Relaxed structures from a DFT study of Ti on Pt's site at the 1/2⟨110⟩ 60° dislocation in Pt (Fm-3m)

They can include metastable forms and reference structures, such as a clean host or a free molecule. Learned potentials proposed many of the starting structures, and made any amorphous part.

The defect in the dipole's cell (Pt629Ti), relaxed in PBEsol with the first 429 atoms held:
630
Lattice="42.2779 0 -0.6929 1.1936 27.1104 0.6847 0 0 8.3149" pbc="T T T"
Pt 24.826 0.915 -0.37
Pt 19.886 1.14 -0.294
Pt 26.504 3.087 -0.287
Pt 14.929 1.365 -0.198
Pt 28.166 5.28 -0.194
Pt 23.306 5.441 -0.23
Pt 25.012 7.633 -0.173
Pt 39.349 7.726 -0.17
Pt 31.406 2.979 -0.138
Pt 41.211 3.319 -0.053
Pt 33.006 5.25 -0.098
Pt 37.839 5.403 -0.083
Pt 29.799 7.508 -0.136
Pt 34.577 7.553 -0.115
Pt 26.667 9.852 -0.117
Pt 36.293 3.096 -0.031
Pt 23.578 12.271 -0.046
Pt 20.491 14.74 0.061
Pt 22.11 16.962 0.119
Pt 6.497 8.136 0.16
Pt 23.827 19.183 0.162
Pt 19.104 19.406 0.208
Pt 20.867 21.591 0.25
Pt 3.283 10.302 0.276
Pt 22.611 23.738 0.27
Pt 24.325 25.874 0.278
Pt 1.832 7.935 0.397
Pt 19.376 26.111 0.375
Pt 3.902 3.552 0.641
Pt 0.425 5.613 0.55
Pt 2.385 1.282 0.67
Pt 5.384 5.79 0.67
Pt 7.409 1.505 0.841
Pt 27.291 0.828 1.023
Pt 22.359 1.022 1.047
Pt 17.409 1.259 1.143
Pt 24.053 3.176 1.091
Pt 12.444 1.446 1.191
Pt 28.954 3.017 1.151
Pt 19.124 3.394 1.151
Pt 9.064 3.68 1.159
Pt 30.59 5.237 1.244
Pt 25.738 5.352 1.16
Pt 20.866 5.542 1.173
Pt 15.929 5.752 1.247
Pt 27.405 7.556 1.227
Pt 22.625 7.728 1.214
Pt 41.734 7.829 1.162
Pt 33.849 3.011 1.324
Pt 14.135 3.605 1.255
Pt 35.419 5.313 1.308
Pt 40.266 5.507 1.277
Pt 10.762 5.854 1.346
Pt 32.19 7.507 1.269
Pt 36.963 7.631 1.253
Pt 17.899 7.949 1.26
Pt 13.284 8.148 1.343
Pt 29.034 9.793 1.27
Pt 24.306 9.941 1.27
Pt 19.616 10.17 1.302
Pt 25.925 12.167 1.324
Pt 42.171 1.156 1.377
Pt 38.747 3.204 1.353
Pt 8.763 8.133 1.436
Pt 14.958 10.408 1.369
Pt 21.236 12.392 1.36
Pt 16.558 12.638 1.411
Pt 22.828 14.614 1.423
Pt 2.049 26.11 1.411
Pt 7.009 26.345 1.436
Pt 10.299 10.499 1.458
Pt 11.866 12.784 1.473
Pt 18.149 14.861 1.467
Pt 13.451 15.044 1.499
Pt 8.742 15.061 1.545
Pt 19.773 17.083 1.526
Pt 15.062 17.283 1.539
Pt 10.327 17.362 1.539
Pt 7.154 19.589 1.536
Pt 3.893 21.74 1.505
Pt 8.726 21.892 1.52
Pt 5.439 24.047 1.453
Pt 5.625 10.413 1.583
Pt 7.17 12.741 1.56
Pt 4.032 14.919 1.631
Pt 5.595 17.263 1.58
Pt 21.477 19.298 1.577
Pt 16.719 19.502 1.596
Pt 11.931 19.631 1.558
Pt 23.322 21.483 1.603
Pt 13.566 21.857 1.617
Pt 25.098 23.625 1.606
Pt 10.327 24.161 1.561
Pt 4.186 8.041 1.68
Pt 0.937 10.184 1.742
Pt 2.468 12.557 1.679
Pt 18.426 21.693 1.653
Pt 20.14 23.853 1.695
Pt 15.229 24.049 1.711
Pt 21.849 25.993 1.715
Pt 11.971 26.372 1.709
Pt 16.908 26.219 1.792
Pt 2.878 5.714 1.933
Pt 1.406 3.435 2.005
Pt 4.893 1.414 2.082
Pt 6.46 3.672 2.175
Pt 24.826 0.915 2.402
Pt 19.886 1.14 2.478
Pt 9.943 1.492 2.474
Pt 26.504 3.087 2.484
Pt 21.594 3.28 2.498
Pt 23.306 5.441 2.541
Pt 14.929 1.365 2.573
Pt 31.406 2.979 2.634
Pt 16.637 3.508 2.587
Pt 28.166 5.28 2.577
Pt 18.411 5.65 2.59
Pt 8.079 5.824 2.644
Pt 29.799 7.508 2.636
Pt 25.012 7.633 2.599
Pt 39.349 7.726 2.602
Pt 20.252 7.835 2.617
Pt 36.293 3.096 2.741
Pt 41.211 3.319 2.719
Pt 11.615 3.668 2.662
Pt 33.006 5.25 2.674
Pt 37.839 5.403 2.688
Pt 13.394 5.828 2.683
Pt 34.577 7.553 2.657
Pt 15.576 8.061 2.684
Pt 26.667 9.852 2.654
Pt 21.955 10.049 2.667
Pt 17.285 10.295 2.717
Pt 23.578 12.271 2.726
Pt 11.017 8.177 2.773
Pt 12.629 10.482 2.798
Pt 18.898 12.518 2.77
Pt 14.214 12.732 2.826
Pt 20.491 14.74 2.833
Pt 2.986 23.939 2.84
Pt 4.534 26.236 2.789
Pt 6.497 8.136 2.932
Pt 7.97 10.47 2.898
Pt 9.519 12.784 2.899
Pt 15.803 14.967 2.87
Pt 11.096 15.078 2.904
Pt 22.11 16.962 2.891
Pt 17.423 17.193 2.923
Pt 7.96 17.331 2.938
Pt 12.695 17.344 2.923
Pt 23.827 19.183 2.934
Pt 4.767 19.512 2.939
Pt 9.541 19.634 2.925
Pt 6.312 21.83 2.886
Pt 11.142 21.902 2.95
Pt 7.883 24.131 2.87
Pt 9.486 26.403 2.935
Pt 3.283 10.302 3.048
Pt 4.817 12.664 3.001
Pt 6.387 15.004 2.968
Pt 19.104 19.406 2.98
Pt 14.325 19.58 2.967
Pt 20.867 21.591 3.021
Pt 15.994 21.783 3.035
Pt 22.611 23.738 3.042
Pt 12.779 24.121 3.044
Pt 24.325 25.874 3.05
Pt 17.681 23.958 3.103
Pt 19.376 26.111 3.147
Pt 1.832 7.935 3.169
Pt 14.443 26.308 3.173
Pt 0.425 5.613 3.322
Pt 2.385 1.282 3.441
Pt 3.902 3.552 3.412
Pt 5.385 5.79 3.442
Pt 7.409 1.505 3.613
Pt 27.291 0.828 3.794
Pt 22.359 1.022 3.818
Pt 17.409 1.259 3.915
Pt 28.954 3.017 3.923
Pt 24.053 3.176 3.863
Pt 19.124 3.394 3.923
Pt 9.064 3.68 3.931
Pt 25.738 5.352 3.931
Pt 20.866 5.543 3.944
Pt 41.734 7.829 3.933
Pt 12.444 1.446 3.963
Pt 14.135 3.605 4.027
Pt 30.59 5.237 4.016
Pt 40.266 5.507 4.048
Pt 15.929 5.752 4.018
Pt 32.19 7.507 4.04
Pt 27.405 7.556 3.998
Pt 36.963 7.631 4.025
Pt 22.625 7.728 3.986
Pt 17.9 7.949 4.032
Pt 29.034 9.793 4.042
Pt 24.306 9.941 4.042
Pt 42.171 1.156 4.149
Pt 33.849 3.011 4.096
Pt 38.747 3.204 4.125
Pt 35.419 5.313 4.079
Pt 10.763 5.854 4.118
Pt 13.284 8.148 4.114
Pt 19.616 10.17 4.074
Pt 14.958 10.408 4.14
Pt 25.925 12.167 4.095
Pt 21.236 12.392 4.132
Pt 8.763 8.133 4.208
Pt 10.299 10.499 4.23
Pt 16.558 12.638 4.183
Pt 11.866 12.784 4.245
Pt 22.828 14.614 4.195
Pt 18.149 14.861 4.239
Pt 5.439 24.047 4.225
Pt 2.049 26.11 4.182
Pt 7.009 26.345 4.208
Pt 7.17 12.741 4.331
Pt 13.451 15.044 4.271
Pt 8.742 15.061 4.316
Pt 19.773 17.083 4.298
Pt 15.062 17.283 4.311
Pt 10.327 17.362 4.311
Pt 21.477 19.298 4.349
Pt 7.153 19.589 4.308
Pt 11.931 19.631 4.33
Pt 3.893 21.74 4.277
Pt 8.726 21.892 4.292
Pt 10.327 24.161 4.332
Pt 5.625 10.413 4.355
Pt 2.468 12.557 4.45
Pt 4.032 14.919 4.403
Pt 5.595 17.263 4.352
Pt 16.719 19.502 4.367
Pt 23.322 21.483 4.375
Pt 18.426 21.693 4.425
Pt 13.566 21.857 4.389
Pt 25.097 23.625 4.377
Pt 4.186 8.041 4.452
Pt 0.937 10.184 4.514
Pt 20.14 23.853 4.467
Pt 15.229 24.049 4.482
Pt 21.849 25.992 4.487
Pt 11.971 26.372 4.48
Pt 16.908 26.219 4.564
Pt 2.878 5.714 4.705
Pt 1.406 3.435 4.777
Pt 4.894 1.414 4.854
Pt 6.46 3.672 4.947
Pt 24.826 0.915 5.174
Pt 19.886 1.14 5.25
Pt 9.943 1.492 5.246
Pt 14.929 1.365 5.345
Pt 26.504 3.087 5.256
Pt 21.594 3.28 5.27
Pt 28.166 5.28 5.349
Pt 23.306 5.441 5.313
Pt 31.406 2.979 5.406
Pt 16.638 3.508 5.359
Pt 11.615 3.668 5.433
Pt 33.006 5.25 5.445
Pt 18.412 5.65 5.362
Pt 8.079 5.824 5.416
Pt 29.799 7.508 5.408
Pt 25.012 7.633 5.37
Pt 34.577 7.553 5.428
Pt 39.349 7.726 5.373
Pt 20.252 7.835 5.389
Pt 26.667 9.852 5.426
Pt 21.955 10.049 5.439
Pt 36.293 3.096 5.513
Pt 41.211 3.319 5.491
Pt 37.839 5.403 5.46
Pt 13.394 5.828 5.455
Pt 15.576 8.061 5.456
Pt 11.017 8.177 5.545
Pt 17.285 10.295 5.489
Pt 23.578 12.271 5.498
Pt 18.898 12.518 5.542
Pt 12.629 10.482 5.569
Pt 14.214 12.732 5.597
Pt 20.491 14.74 5.604
Pt 15.803 14.967 5.641
Pt 2.986 23.939 5.612
Pt 7.883 24.131 5.642
Pt 4.534 26.236 5.56
Pt 6.497 8.136 5.703
Pt 7.97 10.47 5.67
Pt 9.519 12.784 5.67
Pt 6.387 15.004 5.739
Pt 11.096 15.078 5.675
Pt 22.11 16.962 5.663
Pt 17.423 17.193 5.695
Pt 7.96 17.331 5.71
Pt 12.695 17.344 5.695
Pt 23.827 19.183 5.705
Pt 4.767 19.512 5.711
Pt 9.541 19.634 5.697
Pt 14.325 19.58 5.739
Pt 6.312 21.83 5.658
Pt 11.142 21.902 5.722
Pt 9.486 26.403 5.706
Pt 3.283 10.302 5.819
Pt 4.817 12.664 5.772
Pt 19.104 19.406 5.751
Pt 20.867 21.591 5.793
Pt 15.994 21.783 5.807
Pt 22.61 23.738 5.813
Pt 12.779 24.121 5.815
Pt 24.325 25.874 5.822
Pt 1.832 7.935 5.94
Pt 17.68 23.958 5.875
Pt 19.376 26.111 5.919
Pt 14.443 26.308 5.944
Pt 0.425 5.613 6.093
Pt 2.385 1.282 6.213
Pt 3.902 3.552 6.184
Pt 5.385 5.79 6.213
Pt 7.409 1.505 6.384
Pt 27.291 0.828 6.566
Pt 22.359 1.022 6.59
Pt 24.053 3.176 6.634
Pt 17.409 1.259 6.687
Pt 12.444 1.446 6.735
Pt 28.954 3.017 6.695
Pt 19.124 3.394 6.695
Pt 9.064 3.68 6.702
Pt 25.738 5.352 6.703
Pt 20.866 5.543 6.716
Pt 41.734 7.829 6.705
Pt 14.135 3.605 6.798
Pt 30.59 5.237 6.788
Pt 40.266 5.507 6.82
Pt 15.929 5.752 6.79
Pt 32.19 7.507 6.812
Pt 27.405 7.556 6.77
Pt 36.963 7.631 6.797
Pt 22.625 7.728 6.758
Pt 17.9 7.949 6.803
Pt 29.034 9.793 6.814
Pt 24.306 9.941 6.814
Pt 19.616 10.17 6.846
Pt 42.171 1.156 6.921
Pt 33.849 3.011 6.867
Pt 38.747 3.204 6.897
Pt 35.419 5.313 6.851
Pt 10.762 5.854 6.889
Pt 13.284 8.148 6.886
Pt 14.958 10.408 6.912
Pt 25.925 12.167 6.867
Pt 21.236 12.392 6.904
Pt 8.763 8.133 6.98
Pt 10.299 10.499 7.002
Pt 16.558 12.638 6.954
Pt 11.866 12.784 7.017
Pt 22.828 14.614 6.966
Pt 18.149 14.861 7.011
Pt 13.451 15.044 7.042
Pt 3.893 21.74 7.048
Pt 5.439 24.047 6.996
Pt 2.049 26.11 6.954
Pt 7.009 26.345 6.979
Pt 5.625 10.413 7.126
Pt 7.17 12.741 7.103
Pt 8.742 15.061 7.088
Pt 19.773 17.083 7.07
Pt 5.595 17.263 7.123
Pt 15.062 17.283 7.083
Pt 10.327 17.362 7.083
Pt 21.477 19.298 7.12
Pt 16.719 19.502 7.139
Pt 7.153 19.589 7.08
Pt 11.931 19.631 7.101
Pt 23.322 21.483 7.147
Pt 8.726 21.892 7.063
Pt 25.097 23.625 7.149
Pt 10.327 24.161 7.104
Pt 4.186 8.041 7.224
Pt 2.468 12.557 7.222
Pt 4.032 14.919 7.174
Pt 18.426 21.693 7.196
Pt 13.566 21.857 7.16
Pt 20.14 23.853 7.239
Pt 0.937 10.184 7.286
Pt 15.229 24.049 7.254
Pt 21.849 25.992 7.259
Pt 16.908 26.219 7.336
Pt 11.971 26.372 7.252
Pt 1.406 3.435 7.549
Pt 2.878 5.714 7.477
Pt 4.893 1.414 7.625
Pt 6.46 3.672 7.718
Pt 9.943 1.492 8.018
Pt 21.594 3.28 8.042
Pt 16.637 3.508 8.131
Pt 18.411 5.65 8.134
Pt 11.615 3.668 8.205
Pt 8.079 5.824 8.187
Pt 13.393 5.828 8.227
Pt 20.252 7.835 8.16
Pt 15.576 8.061 8.227
Pt 21.955 10.049 8.211
Pt 11.017 8.177 8.317
Pt 17.285 10.295 8.261
Pt 12.629 10.482 8.341
Pt 18.898 12.518 8.314
Pt 4.533 26.236 8.332
Pt 7.97 10.47 8.442
Pt 14.214 12.732 8.369
Pt 9.519 12.784 8.442
Pt 15.803 14.967 8.413
Pt 11.096 15.078 8.447
Pt 6.312 21.83 8.429
Pt 2.986 23.939 8.384
Pt 7.883 24.131 8.414
Pt 4.817 12.664 8.544
Pt 6.387 15.004 8.511
Pt 17.423 17.193 8.467
Pt 7.96 17.331 8.482
Pt 12.695 17.344 8.467
Pt 4.767 19.512 8.483
Pt 9.541 19.634 8.468
Pt 14.325 19.58 8.511
Pt 11.142 21.902 8.493
Pt 9.485 26.403 8.478
Pt 15.994 21.783 8.578
Pt 17.68 23.958 8.647
Pt 12.779 24.121 8.587
Pt 14.443 26.308 8.716
Pt 29.756 0.775 -0.313
Pt 40.859 10.071 -0.259
Pt 42.397 12.44 -0.329
Pt 36.132 9.885 -0.155
Pt 37.693 12.229 -0.198
Pt 39.259 14.578 -0.236
Pt 31.404 9.776 -0.115
Pt 28.278 12.093 -0.073
Pt 32.99 12.086 -0.113
Pt 34.563 14.438 -0.119
Pt 36.102 16.79 -0.135
Pt 34.73 0.793 -0.046
Pt 39.679 1.023 0.017
Pt 29.866 14.35 -0.04
Pt 25.17 14.497 0.014
Pt 31.442 16.636 -0.014
Pt 33.019 18.985 0.001
Pt 26.774 16.728 0.063
Pt 28.458 18.985 0.099
Pt 30.962 21.269 0.111
Pt 25.809 21.381 0.181
Pt 27.602 23.53 0.187
Pt 32.65 23.478 0.206
Pt 29.288 25.693 0.238
Pt 36.138 21.354 0.279
Pt 34.296 25.676 0.435
Pt 37.777 23.544 0.717
Pt 42.788 23.822 0.788
Pt 39.335 25.835 0.754
Pt 41.297 21.525 0.876
Pt 40.047 12.321 1.127
Pt 41.608 14.695 1.076
Pt 39.926 19.199 1.061
Pt 32.239 0.76 1.192
Pt 38.497 9.964 1.186
Pt 35.341 12.148 1.236
Pt 36.91 14.472 1.222
Pt 38.451 16.826 1.179
Pt 33.77 9.815 1.259
Pt 30.636 12.06 1.296
Pt 32.216 14.359 1.311
Pt 33.768 16.681 1.329
Pt 35.284 19.029 1.29
Pt 37.201 0.896 1.404
Pt 27.516 14.403 1.375
Pt 29.103 16.651 1.412
Pt 24.442 16.839 1.48
Pt 30.721 18.948 1.462
Pt 26.157 19.071 1.52
Pt 28.346 21.306 1.532
Pt 33.57 21.301 1.499
Pt 2.389 19.421 1.595
Pt 30.119 23.473 1.55
Pt 26.804 25.77 1.631
Pt 0.877 17.069 1.697
Pt 31.778 25.668 1.673
Pt 35.197 23.517 1.758
Pt 36.832 25.709 2.053
Pt 41.828 25.976 2.132
Pt 38.802 21.406 2.218
Pt 40.296 23.681 2.19
Pt 42.397 12.438 2.443
Pt 42.303 19.315 2.352
Pt 29.754 0.777 2.459
Pt 40.859 10.07 2.513
Pt 39.258 14.573 2.535
Pt 40.801 16.95 2.472
Pt 36.131 9.877 2.619
Pt 37.697 12.201 2.577
Pt 37.561 19.077 2.598
Pt 34.73 0.793 2.726
Pt 31.404 9.779 2.656
Pt 28.28 12.093 2.698
Pt 32.99 12.084 2.659
Pt 29.865 14.351 2.733
Pt 34.563 14.411 2.657
Pt 36.103 16.744 2.656
Pt 39.677 1.021 2.788
Pt 25.17 14.496 2.786
Pt 31.434 16.635 2.76
Pt 26.771 16.725 2.835
Pt 33.02 18.987 2.782
Pt 28.442 18.985 2.876
Pt 30.944 21.274 2.881
Pt 1.465 21.644 2.921
Pt 3.233 17.174 3.015
Pt 25.806 21.38 2.952
Pt 36.15 21.367 3.048
Pt 27.6 23.529 2.958
Pt 32.643 23.479 2.973
Pt 29.286 25.693 3.01
Pt 1.679 14.813 3.083
Pt 34.294 25.681 3.206
Pt 37.771 23.542 3.493
Pt 39.328 25.83 3.526
Pt 41.301 21.523 3.646
Pt 42.787 23.822 3.56
Pt 41.608 14.696 3.846
Pt 39.923 19.201 3.814
Pt 40.048 12.322 3.9
Pt 32.239 0.76 3.965
Pt 33.77 9.815 4.032
Pt 38.497 9.965 3.963
Pt 35.341 12.148 4.012
Pt 36.91 14.479 3.986
Pt 38.45 16.83 3.956
Pt 30.636 12.061 4.069
Pt 27.516 14.404 4.147
Pt 32.217 14.361 4.085
Pt 33.768 16.692 4.097
Pt 37.2 0.895 4.176
Pt 29.105 16.652 4.188
Pt 30.732 18.947 4.208
Pt 35.27 19.071 4.161
Pt 24.443 16.839 4.252
Pt 26.157 19.072 4.294
Pt 28.337 21.306 4.307
Pt 33.554 21.307 4.271
Pt 30.116 23.473 4.324
Pt 2.388 19.42 4.369
Pt 31.775 25.669 4.442
Pt 26.804 25.77 4.403
Pt 0.875 17.068 4.469
Pt 35.182 23.512 4.531
Pt 36.828 25.706 4.825
Pt 41.828 25.977 4.902
Pt 38.811 21.404 4.989
Pt 40.296 23.681 4.961
Pt 42.285 19.316 5.123
Pt 29.756 0.775 5.232
Pt 42.398 12.44 5.215
Pt 40.802 16.955 5.242
Pt 40.86 10.071 5.285
Pt 39.259 14.579 5.304
Pt 31.404 9.777 5.427
Pt 36.132 9.885 5.391
Pt 32.99 12.087 5.431
Pt 37.693 12.23 5.35
Pt 34.563 14.438 5.431
Pt 36.093 16.8 5.443
Pt 37.561 19.084 5.389
Pt 34.73 0.791 5.497
Pt 28.277 12.093 5.469
Pt 29.866 14.35 5.504
Pt 31.446 16.639 5.532
Pt 39.677 1.022 5.56
Pt 25.171 14.497 5.557
Pt 26.774 16.729 5.607
Pt 28.46 18.987 5.647
Pt 33.029 19.001 5.589
Pt 30.939 21.27 5.652
Pt 25.806 21.381 5.725
Pt 1.464 21.641 5.694
Pt 27.6 23.53 5.731
Pt 32.644 23.477 5.746
Pt 3.233 17.173 5.787
Pt 36.144 21.331 5.81
Pt 29.287 25.693 5.782
Pt 1.679 14.813 5.855
Pt 34.294 25.674 5.979
Pt 37.777 23.539 6.267
Pt 42.788 23.822 6.331
Pt 39.331 25.833 6.296
Pt 41.298 21.525 6.419
Pt 41.607 14.698 6.618
Pt 39.913 19.204 6.597
Pt 32.24 0.759 6.736
Pt 38.496 9.972 6.732
Pt 40.047 12.326 6.671
Pt 38.465 16.828 6.723
Pt 33.77 9.816 6.802
Pt 30.631 12.052 6.84
Pt 35.34 12.161 6.782
Pt 36.906 14.51 6.76
Pt 37.202 0.896 6.947
Pt 27.516 14.404 6.918
Pt 32.213 14.352 6.855
Pt 33.783 16.731 6.872
Ti 35.285 19.088 6.891
Pt 29.108 16.652 6.956
Pt 24.444 16.839 7.023
Pt 30.74 18.946 6.99
Pt 33.555 21.283 7.04
Pt 26.159 19.073 7.064
Pt 2.385 19.421 7.14
Pt 28.343 21.306 7.078
Pt 30.12 23.471 7.097
Pt 0.875 17.07 7.24
Pt 31.78 25.663 7.216
Pt 26.804 25.77 7.175
Pt 35.196 23.512 7.298
Pt 36.831 25.708 7.596
Pt 40.298 23.683 7.734
Pt 41.829 25.977 7.674
Pt 38.803 21.406 7.765
Pt 42.285 19.317 7.894
Pt 40.804 16.953 8.018
Pt 37.55 19.078 8.108
Pt 1.463 21.642 8.466
Pt 1.679 14.813 8.626
Pt 3.233 17.173 8.558
